Relaxed surfaces of LaTiS3 (Pnma)

Miller indices refer to the conventional cell with roughly a = 8.1 Å, b = 3.8 Å, c = 13.2 Å. A slab's termination, or an adsorbate's site, needn't be the most stable one. Unless it was free, the lattice is the bulk crystal's, which may come from another functional.

A (001) slab (16 La, 48 S and 16 Ti atoms), relaxed in RPBE:
80
Lattice="11.1441 0 0 0.5658 11.1237 0 0 0 28.0807" pbc="T T F"
S 10.162 3.003 7.844
S 4.872 8.565 7.844
S 1.626 0.235 7.855
S 7.481 5.797 7.855
La 10.135 0.369 8.746
La 4.846 5.93 8.746
La 7.521 3.171 8.766
La 2.232 8.732 8.766
S 2.52 3.698 8.99
S 8.375 9.259 8.99
S 5.145 0.914 9.058
S 11 6.476 9.058
Ti 2.74 1.305 9.819
Ti 11.275 3.992 9.801
Ti 8.595 6.867 9.819
Ti 5.986 9.554 9.801
S 8.189 1.164 10.714
S 5.544 3.964 10.715
S 2.9 6.726 10.714
S 11.399 9.526 10.715
S 0.377 1.683 10.831
S 8.884 4.469 10.831
S 6.232 7.245 10.831
S 3.595 10.031 10.831
Ti 5.709 1.532 11.349
Ti 3.058 4.217 11.336
Ti 0.42 7.094 11.349
Ti 8.913 9.778 11.336
S 3.386 1.901 12.126
S 0.751 4.713 12.083
S 9.241 7.462 12.126
S 6.606 10.275 12.083
La 9.628 2.543 13.002
La 7.003 5.324 13.022
La 4.339 8.105 13.002
La 1.714 10.885 13.022
S 6.621 2.34 13.532
S 3.982 5.097 13.52
S 1.332 7.901 13.532
S 9.837 10.659 13.52
S 1.049 2.34 14.549
S 6.904 7.901 14.549
S 9.554 5.097 14.561
S 4.265 10.659 14.561
La 4.056 2.543 15.079
La 1.431 5.324 15.058
La 9.911 8.105 15.079
La 7.286 10.885 15.058
S 8.958 1.901 15.955
S 6.323 4.713 15.998
S 3.669 7.462 15.955
S 1.034 10.275 15.998
Ti 0.137 1.532 16.731
Ti 8.63 4.217 16.744
Ti 5.992 7.094 16.731
Ti 3.341 9.778 16.744
S 5.949 1.683 17.25
S 0.66 7.245 17.25
S 3.312 4.469 17.25
S 9.167 10.031 17.25
S 2.617 1.164 17.367
S 11.116 3.964 17.366
S 8.472 6.726 17.367
S 5.827 9.526 17.366
Ti 8.312 1.305 18.261
Ti 5.703 3.992 18.279
Ti 3.023 6.867 18.261
Ti 11.558 9.554 18.279
S 10.717 0.914 19.023
S 5.428 6.476 19.023
S 8.092 3.698 19.091
S 2.803 9.259 19.091
La 4.563 0.369 19.335
La 1.949 3.171 19.315
La 10.418 5.93 19.335
La 7.804 8.732 19.315
S 7.198 0.235 20.226
S 4.589 3.003 20.237
S 1.908 5.797 20.226
S 10.444 8.565 20.237

A (001) slab with N added as an adsorbate (16 La, 1 N, 48 S and 16 Ti atoms, net moment 1 μB), relaxed in RPBE with the first 56 atoms held:
81
Lattice="0.5658 11.1237 0 -11.1441 0 0 0 0 28.0807" pbc="T T F"
S -9.519 0.235 6.605
S -0.983 3.003 6.594
S -3.664 5.797 6.605
S -6.272 8.565 6.594
La -1.009 0.369 7.496
La -3.623 3.171 7.516
La -6.298 5.93 7.496
La -8.912 8.732 7.516
S -8.624 3.698 7.74
S -2.769 9.259 7.74
S -5.999 0.914 7.808
S -0.144 6.476 7.808
Ti -8.404 1.305 8.569
Ti 0.131 3.992 8.551
Ti -2.549 6.867 8.569
Ti -5.158 9.554 8.551
S -2.955 1.164 9.464
S -5.6 3.964 9.465
S -8.244 6.726 9.464
S 0.255 9.526 9.465
S -10.767 1.683 9.581
S -2.26 4.469 9.581
S -4.912 7.245 9.581
S -7.549 10.031 9.581
Ti -5.435 1.532 10.099
Ti -8.086 4.217 10.086
Ti -10.724 7.094 10.099
Ti -2.231 9.778 10.086
S -10.393 4.713 10.833
S -4.538 10.275 10.833
S -7.758 1.901 10.876
S -1.903 7.462 10.876
La -1.516 2.543 11.752
La -4.141 5.324 11.772
La -6.805 8.105 11.752
La -9.43 10.885 11.772
S -4.523 2.34 12.282
S -7.162 5.097 12.27
S -9.813 7.901 12.282
S -1.307 10.659 12.27
S -10.096 2.34 13.299
S -1.59 5.097 13.311
S -4.241 7.901 13.299
S -6.879 10.659 13.311
La -7.088 2.543 13.829
La -9.713 5.324 13.808
La -1.233 8.105 13.829
La -3.858 10.885 13.808
S -2.186 1.901 14.705
S -4.821 4.713 14.748
S -7.475 7.462 14.705
S -10.11 10.275 14.748
Ti -11.007 1.532 15.481
Ti -2.514 4.217 15.494
Ti -5.152 7.094 15.481
Ti -7.804 9.778 15.494
S -5.2 1.712 15.971
S -7.829 4.462 15.976
S -10.497 7.235 15.991
S -1.99 10.023 15.991
S -8.535 1.163 16.11
S -0.02 3.947 16.143
S -2.689 6.721 16.132
S -5.335 9.536 16.145
Ti -2.776 1.291 17.002
Ti -8.138 6.904 17.024
Ti 0.399 9.546 17.022
Ti -5.699 3.879 17.143
S -0.427 0.893 17.77
S -3.104 3.679 17.801
S -5.757 6.46 17.778
S -8.368 9.258 17.827
La -6.532 0.507 18.098
La -9.097 3.189 18.099
La -0.732 5.922 18.085
La -3.361 8.743 18.072
N -6.51 3.099 18.592
S -3.902 0.252 18.968
S -9.234 5.83 18.972
S -0.713 8.558 18.977
S -7.131 2.503 20.057
